Relaxed structures from a DFT study of the etch step (*Si)2(*SiH)GeF + HF(g) + H2O(g) → (*Si)(*SiH)GeF2 + *SiH + H2O(g) (HF breaking the Ge-Si back bond, with H2O as the proton's relay) on Si0.5Ge0.5(100)-(2×1), with one H on each dimer atom

They can include metastable forms and reference structures, such as a clean host or a free molecule. Learned potentials proposed many of the starting structures, and made any amorphous part.

A slab (F2Ge28H26OSi28), relaxed in r2SCAN+rVV10 with the first 32 atoms held:
85
Lattice="11.0667 0 0 0 11.0667 0 0 0 27.5" pbc="T T F"
H 3.598 0.842 6.015
H 9.121 0.841 6.005
H 4.704 1.916 6.021
H 10.257 1.954 6.036
H 0.807 3.582 6.037
H 6.372 3.599 6.017
H 1.93 4.685 6.029
H 7.483 4.721 6.046
H 9.133 6.326 6.044
H 3.584 6.371 6
H 4.724 7.489 6.036
H 10.237 7.505 6.044
H 0.831 9.102 6.049
H 6.342 9.119 6.042
H 1.928 10.234 6.017
H 7.467 10.225 6.018
Ge 2.767 0 6.959
Ge 8.3 0 6.959
Si 0 2.767 6.959
Ge 5.533 2.767 6.959
Ge 2.767 5.533 6.959
Si 8.3 5.533 6.959
Si 0 8.3 6.959
Si 5.533 8.3 6.959
Si 1.383 1.383 8.343
Ge 6.917 1.383 8.343
Si 4.15 4.15 8.343
Ge 9.683 4.15 8.343
Si 1.383 6.917 8.343
Si 6.917 6.917 8.343
Ge 4.15 9.683 8.343
Ge 9.683 9.683 8.343
Si 2.725 2.805 9.674
Si 0.051 5.512 9.705
Ge 5.535 5.534 9.718
Ge 2.747 8.281 9.743
Si 8.259 8.304 9.688
Si 5.55 11.048 9.715
Ge 11.064 0.044 9.76
Ge 8.334 2.74 9.786
Ge 4.117 1.384 10.984
Ge 9.666 6.901 10.988
Si 1.367 4.123 11.136
Si 6.93 4.16 11.056
Si 1.388 9.7 11.065
Si 9.715 1.394 11.227
Ge 4.163 6.921 11.212
Ge 6.916 9.675 11.169
Ge 5.54 2.769 12.363
Si 8.286 5.534 12.352
Ge 11.038 8.328 12.383
Si 2.77 11.055 12.356
Ge 8.338 0.006 12.649
Si 0.039 2.751 12.58
Ge 2.738 5.487 12.604
Si 5.534 8.317 12.624
Si 1.467 1.283 13.828
Ge 9.629 4.215 13.85
Si 6.959 6.826 13.818
Si 4.092 9.781 13.835
Ge 6.831 1.448 13.946
Ge 4.23 4.075 13.937
Ge 1.307 6.983 13.916
Si 9.791 9.655 13.947
Ge 8.838 7.728 15.017
Si 5.004 0.458 15.117
Ge 3.268 2.179 15.142
Si 6.061 5.077 15.112
Si 10.569 6.006 15.116
Ge 2.287 8.867 15.119
Si 0.544 10.588 15.099
Ge 7.771 3.33 15.175
F 8.554 0.312 16.12
H 5.348 0.04 16.506
H 5.705 5.511 16.494
H 10.848 5.668 16.542
H 0.245 10.988 16.503
H 2.836 2.526 16.576
H 8.173 3.032 16.623
H 2.693 8.512 16.559
F 8.332 7.998 16.733
H 8.368 10.96 16.984
H 8.129 9.266 17.804
O 8.069 10.155 18.209
H 8.774 10.194 18.861

A slab (F2Ge28H26OSi28), relaxed in r2SCAN+rVV10 with the first 32 atoms held:
85
Lattice="11.0667 0 0 0 11.0667 0 0 0 27.5" pbc="T T F"
H 3.598 0.842 6.015
H 9.121 0.841 6.005
H 4.704 1.916 6.021
H 10.257 1.954 6.036
H 0.807 3.582 6.037
H 6.372 3.599 6.017
H 1.93 4.685 6.029
H 7.483 4.721 6.046
H 9.133 6.326 6.044
H 3.584 6.371 6
H 4.724 7.489 6.036
H 10.237 7.505 6.044
H 0.831 9.102 6.049
H 6.342 9.119 6.042
H 1.928 10.234 6.017
H 7.467 10.225 6.018
Ge 2.767 0 6.959
Ge 8.3 0 6.959
Si 0 2.767 6.959
Ge 5.533 2.767 6.959
Ge 2.767 5.533 6.959
Si 8.3 5.533 6.959
Si 0 8.3 6.959
Si 5.533 8.3 6.959
Si 1.383 1.383 8.343
Ge 6.917 1.383 8.343
Si 4.15 4.15 8.343
Ge 9.683 4.15 8.343
Si 1.383 6.917 8.343
Si 6.917 6.917 8.343
Ge 4.15 9.683 8.343
Ge 9.683 9.683 8.343
Si 2.725 2.809 9.674
Si 0.053 5.513 9.705
Ge 5.531 5.535 9.72
Ge 2.746 8.281 9.742
Si 8.261 8.303 9.688
Si 5.552 11.047 9.714
Ge 11.064 0.043 9.762
Ge 8.334 2.739 9.783
Ge 4.117 1.384 10.981
Ge 9.669 6.903 10.99
Si 1.369 4.13 11.139
Si 6.932 4.16 11.052
Si 1.389 9.699 11.066
Si 9.718 1.4 11.226
Ge 4.153 6.92 11.216
Ge 6.913 9.668 11.167
Si 8.286 5.533 12.347
Ge 5.536 2.774 12.36
Ge 11.054 8.315 12.391
Si 2.77 11.058 12.352
Ge 8.343 0 12.636
Si 0.041 2.761 12.579
Ge 2.726 5.497 12.626
Si 5.528 8.313 12.621
Si 1.463 1.284 13.819
Ge 9.641 4.237 13.849
Si 6.956 6.821 13.807
Si 4.082 9.776 13.827
Ge 6.83 1.442 13.93
Ge 4.229 4.074 13.943
Si 9.799 9.648 13.933
Ge 1.299 6.989 13.968
Ge 8.807 7.747 15.021
Si 4.999 0.453 15.102
Ge 3.264 2.175 15.139
Si 6.068 5.07 15.111
Ge 2.292 8.884 15.148
Si 0.542 10.599 15.103
Ge 7.784 3.324 15.155
Si 10.544 6.02 15.165
H 5.352 0.036 16.492
H 5.725 5.498 16.498
H 0.194 11.053 16.477
H 2.838 2.517 16.576
H 8.191 2.982 16.598
H 10.813 5.604 16.567
F 8.137 8.162 16.645
H 2.752 8.557 16.571
F 0.138 8.269 17.272
H 10.587 8.81 17.792
H 8.749 9.166 17.876
O 9.437 9.599 18.42
H 9.247 9.359 19.33

A slab (F2Ge28H26OSi28), relaxed in r2SCAN+rVV10 with the first 32 atoms held:
85
Lattice="11.0667 0 0 0 11.0667 0 0 0 27.5" pbc="T T F"
H 3.598 0.842 6.015
H 9.121 0.841 6.005
H 4.704 1.916 6.021
H 10.257 1.954 6.036
H 0.807 3.582 6.037
H 6.372 3.599 6.017
H 1.93 4.685 6.029
H 7.483 4.721 6.046
H 9.133 6.326 6.044
H 3.584 6.371 6
H 4.724 7.489 6.036
H 10.237 7.505 6.044
H 0.831 9.102 6.049
H 6.342 9.119 6.042
H 1.928 10.234 6.017
H 7.467 10.225 6.018
Ge 2.767 0 6.959
Ge 8.3 0 6.959
Si 0 2.767 6.959
Ge 5.533 2.767 6.959
Ge 2.767 5.533 6.959
Si 8.3 5.533 6.959
Si 0 8.3 6.959
Si 5.533 8.3 6.959
Si 1.383 1.383 8.343
Ge 6.917 1.383 8.343
Si 4.15 4.15 8.343
Ge 9.683 4.15 8.343
Si 1.383 6.917 8.343
Si 6.917 6.917 8.343
Ge 4.15 9.683 8.343
Ge 9.683 9.683 8.343
Si 2.725 2.806 9.673
Si 0.051 5.512 9.705
Ge 5.535 5.535 9.718
Ge 2.747 8.281 9.743
Si 8.259 8.304 9.688
Si 5.55 11.048 9.715
Ge 11.064 0.044 9.76
Ge 8.334 2.74 9.785
Ge 4.117 1.384 10.984
Ge 9.667 6.902 10.988
Si 1.367 4.123 11.136
Si 6.93 4.16 11.055
Si 1.387 9.7 11.066
Si 9.714 1.393 11.227
Ge 4.163 6.922 11.212
Ge 6.917 9.675 11.17
Ge 5.539 2.77 12.362
Si 8.286 5.533 12.351
Ge 11.037 8.329 12.385
Si 2.771 11.055 12.357
Ge 8.338 0.005 12.649
Si 0.039 2.75 12.579
Ge 2.738 5.488 12.605
Si 5.535 8.316 12.625
Si 1.466 1.282 13.828
Ge 9.63 4.214 13.848
Si 6.96 6.825 13.818
Si 4.092 9.781 13.837
Ge 6.83 1.449 13.943
Ge 4.23 4.076 13.937
Ge 1.308 6.985 13.918
Si 9.79 9.655 13.949
Ge 8.839 7.726 15.018
Si 5.004 0.46 15.116
Ge 3.267 2.18 15.142
Si 6.063 5.076 15.112
Si 10.57 6.004 15.116
Ge 2.286 8.87 15.122
Si 0.541 10.59 15.102
Ge 7.771 3.329 15.172
F 8.516 0.278 16.133
H 5.348 0.045 16.506
H 5.709 5.511 16.494
H 10.852 5.656 16.539
H 0.238 10.992 16.504
H 2.835 2.529 16.576
H 8.175 3.024 16.62
H 2.695 8.517 16.562
F 8.331 7.993 16.735
H 8.184 10.932 16.955
H 7.864 9.241 17.748
O 7.687 10.129 18.118
H 8.249 10.209 18.893

A slab (F2Ge28H26OSi28), relaxed in r2SCAN+rVV10 with the first 32 atoms held:
85
Lattice="11.0667 0 0 0 11.0667 0 0 0 27.5" pbc="T T F"
H 3.598 0.842 6.015
H 9.121 0.841 6.005
H 4.704 1.916 6.021
H 10.257 1.954 6.036
H 0.807 3.582 6.037
H 6.372 3.599 6.017
H 1.93 4.685 6.029
H 7.483 4.721 6.046
H 9.133 6.326 6.044
H 3.584 6.371 6
H 4.724 7.489 6.036
H 10.237 7.505 6.044
H 0.831 9.102 6.049
H 6.342 9.119 6.042
H 1.928 10.234 6.017
H 7.467 10.225 6.018
Ge 2.767 0 6.959
Ge 8.3 0 6.959
Si 0 2.767 6.959
Ge 5.533 2.767 6.959
Ge 2.767 5.533 6.959
Si 8.3 5.533 6.959
Si 0 8.3 6.959
Si 5.533 8.3 6.959
Si 1.383 1.383 8.343
Ge 6.917 1.383 8.343
Si 4.15 4.15 8.343
Ge 9.683 4.15 8.343
Si 1.383 6.917 8.343
Si 6.917 6.917 8.343
Ge 4.15 9.683 8.343
Ge 9.683 9.683 8.343
Si 2.726 2.807 9.674
Si 0.051 5.512 9.704
Ge 5.535 5.534 9.721
Ge 2.753 8.278 9.741
Si 8.257 8.302 9.689
Si 5.548 11.046 9.715
Ge 11.064 0.044 9.758
Ge 8.331 2.746 9.786
Ge 4.117 1.383 10.986
Ge 9.662 6.897 10.987
Si 1.373 4.13 11.135
Si 6.935 4.169 11.066
Si 1.398 9.705 11.056
Si 9.715 1.399 11.221
Ge 4.168 6.923 11.218
Ge 6.896 9.656 11.169
Ge 5.537 2.774 12.364
Si 8.279 5.551 12.373
Ge 11.058 8.317 12.361
Si 2.774 11.052 12.361
Si 0.042 2.757 12.57
Ge 2.744 5.494 12.613
Ge 8.327 11.063 12.617
Si 5.525 8.309 12.654
Si 1.462 1.289 13.815
Ge 9.638 4.217 13.841
Ge 6.822 1.427 13.929
Si 6.953 6.828 13.868
Ge 1.312 6.993 13.926
Si 9.792 9.645 13.89
Si 4.073 9.774 13.857
Ge 4.231 4.073 13.95
Ge 8.858 7.747 15.019
Si 4.992 0.452 15.121
Ge 3.26 2.176 15.143
Si 6.077 5.045 15.132
Si 10.572 6.007 15.116
Ge 2.255 8.889 15.142
Si 0.509 10.603 15.071
Ge 7.789 3.3 15.152
F 5.226 8.089 16.001
H 5.349 0.057 16.513
H 5.749 5.409 16.54
H 10.855 5.664 16.54
H 0.141 11.025 16.455
H 2.826 2.526 16.575
H 8.205 2.954 16.592
H 2.598 8.558 16.598
F 8.513 8.176 16.741
H 5.593 8.116 16.911
H 7.23 8.166 17.828
O 6.325 8.16 18.201
H 6.244 7.329 18.678

A slab (F2Ge28H24Si28), relaxed in r2SCAN+rVV10 with the first 32 atoms held:
82
Lattice="11.0667 0 0 0 11.0667 0 0 0 27.5" pbc="T T F"
H 3.598 0.842 6.015
H 9.121 0.841 6.005
H 4.704 1.916 6.021
H 10.257 1.954 6.036
H 0.807 3.582 6.037
H 6.372 3.599 6.017
H 1.93 4.685 6.029
H 7.483 4.721 6.046
H 9.133 6.326 6.044
H 3.584 6.371 6
H 4.724 7.489 6.036
H 10.237 7.505 6.044
H 0.831 9.102 6.049
H 6.342 9.119 6.042
H 1.928 10.234 6.017
H 7.467 10.225 6.018
Ge 2.767 0 6.959
Ge 8.3 0 6.959
Si 0 2.767 6.959
Ge 5.533 2.767 6.959
Ge 2.767 5.533 6.959
Si 8.3 5.533 6.959
Si 0 8.3 6.959
Si 5.533 8.3 6.959
Si 1.383 1.383 8.343
Ge 6.917 1.383 8.343
Si 4.15 4.15 8.343
Ge 9.683 4.15 8.343
Si 1.383 6.917 8.343
Si 6.917 6.917 8.343
Ge 4.15 9.683 8.343
Ge 9.683 9.683 8.343
Si 2.721 2.808 9.673
Si 0.04 5.513 9.705
Ge 5.541 5.535 9.729
Si 8.257 8.297 9.691
Si 5.549 11.035 9.712
Ge 0.003 0.038 9.754
Ge 8.32 2.771 9.775
Ge 2.765 8.272 9.75
Ge 4.112 1.37 10.969
Ge 9.64 6.882 11.001
Si 1.362 4.135 11.13
Si 6.936 4.178 11.091
Si 1.39 9.683 11.059
Si 9.721 1.434 11.17
Ge 4.192 6.925 11.245
Ge 6.91 9.659 11.175
Ge 5.519 2.763 12.344
Si 2.772 11.039 12.349
Si 8.289 5.542 12.433
Ge 11.028 8.306 12.36
Ge 8.334 0.069 12.551
Si 0.04 2.745 12.561
Ge 2.725 5.499 12.604
Si 5.57 8.306 12.704
Si 1.463 1.274 13.806
Si 9.818 9.754 13.788
Ge 6.815 1.429 13.907
Ge 4.18 4.035 13.909
Ge 9.636 4.166 13.881
Ge 1.283 6.999 13.924
Si 4.074 9.769 13.855
Si 6.947 6.764 13.965
H 8.886 8.912 14.577
Si 4.992 0.453 15.11
Ge 3.244 2.16 15.133
Si 5.972 4.972 15.136
Ge 2.247 8.887 15.139
Si 0.505 10.615 15.074
Ge 7.742 3.275 15.186
Si 10.713 5.845 15.201
Ge 8.65 7.012 15.726
H 0.112 11.034 16.448
H 5.356 0.056 16.5
H 0.152 5.327 16.504
H 5.545 5.354 16.507
H 2.815 2.522 16.562
H 8.135 2.892 16.616
H 2.634 8.536 16.582
F 8.689 8.394 16.789
F 8.084 5.859 16.944

A slab (F2Ge28H24Si28), relaxed in r2SCAN+rVV10 with the first 32 atoms held:
82
Lattice="11.0667 0 0 0 11.0667 0 0 0 27.5" pbc="T T F"
H 3.598 0.842 6.015
H 9.121 0.841 6.005
H 4.704 1.916 6.021
H 10.257 1.954 6.036
H 0.807 3.582 6.037
H 6.372 3.599 6.017
H 1.93 4.685 6.029
H 7.483 4.721 6.046
H 9.133 6.326 6.044
H 3.584 6.371 6
H 4.724 7.489 6.036
H 10.237 7.505 6.044
H 0.831 9.102 6.049
H 6.342 9.119 6.042
H 1.928 10.234 6.017
H 7.467 10.225 6.018
Ge 2.767 0 6.959
Ge 8.3 0 6.959
Si 0 2.767 6.959
Ge 5.533 2.767 6.959
Ge 2.767 5.533 6.959
Si 8.3 5.533 6.959
Si 0 8.3 6.959
Si 5.533 8.3 6.959
Si 1.383 1.383 8.343
Ge 6.917 1.383 8.343
Si 4.15 4.15 8.343
Ge 9.683 4.15 8.343
Si 1.383 6.917 8.343
Si 6.917 6.917 8.343
Ge 4.15 9.683 8.343
Ge 9.683 9.683 8.343
Si 2.724 2.81 9.673
Si 0.05 5.52 9.706
Ge 5.542 5.528 9.713
Ge 2.724 8.291 9.731
Si 8.263 8.305 9.69
Si 5.558 11.048 9.712
Ge 11.063 0.039 9.769
Ge 8.338 2.728 9.793
Ge 4.127 1.387 10.973
Ge 9.677 6.92 10.998
Si 1.361 4.129 11.132
Si 6.948 4.162 11.061
Si 1.377 9.696 11.086
Ge 4.131 6.916 11.16
Ge 6.91 9.661 11.173
Si 9.713 1.375 11.252
Si 2.776 0.004 12.343
Ge 5.551 2.77 12.359
Si 8.294 5.56 12.353
Ge 11.05 8.311 12.435
Si 0.031 2.769 12.577
Ge 2.754 5.487 12.591
Si 5.466 8.308 12.564
Ge 8.337 11.031 12.692
Si 6.863 6.811 13.732
Si 1.497 1.329 13.798
Si 4.086 9.788 13.819
Ge 6.834 1.45 13.949
Ge 4.248 4.081 13.935
Ge 9.622 4.245 13.855
Ge 1.365 6.98 13.946
Si 9.856 9.657 14.017
H 7.739 7.743 14.495
Si 5 0.46 15.11
Ge 3.282 2.199 15.135
Si 6.056 5.093 15.122
Ge 2.307 8.905 15.147
Si 0.604 10.672 15.094
Ge 7.77 3.344 15.178
Si 10.736 5.872 15.201
Ge 9.586 7.944 15.745
H 5.34 0.037 16.498
H 0.272 0.067 16.468
H 0.138 5.324 16.506
H 5.697 5.539 16.496
H 2.838 2.542 16.563
H 8.185 3.011 16.618
H 2.739 8.568 16.577
F 8.186 7.888 16.784
F 10.747 8.5 16.958
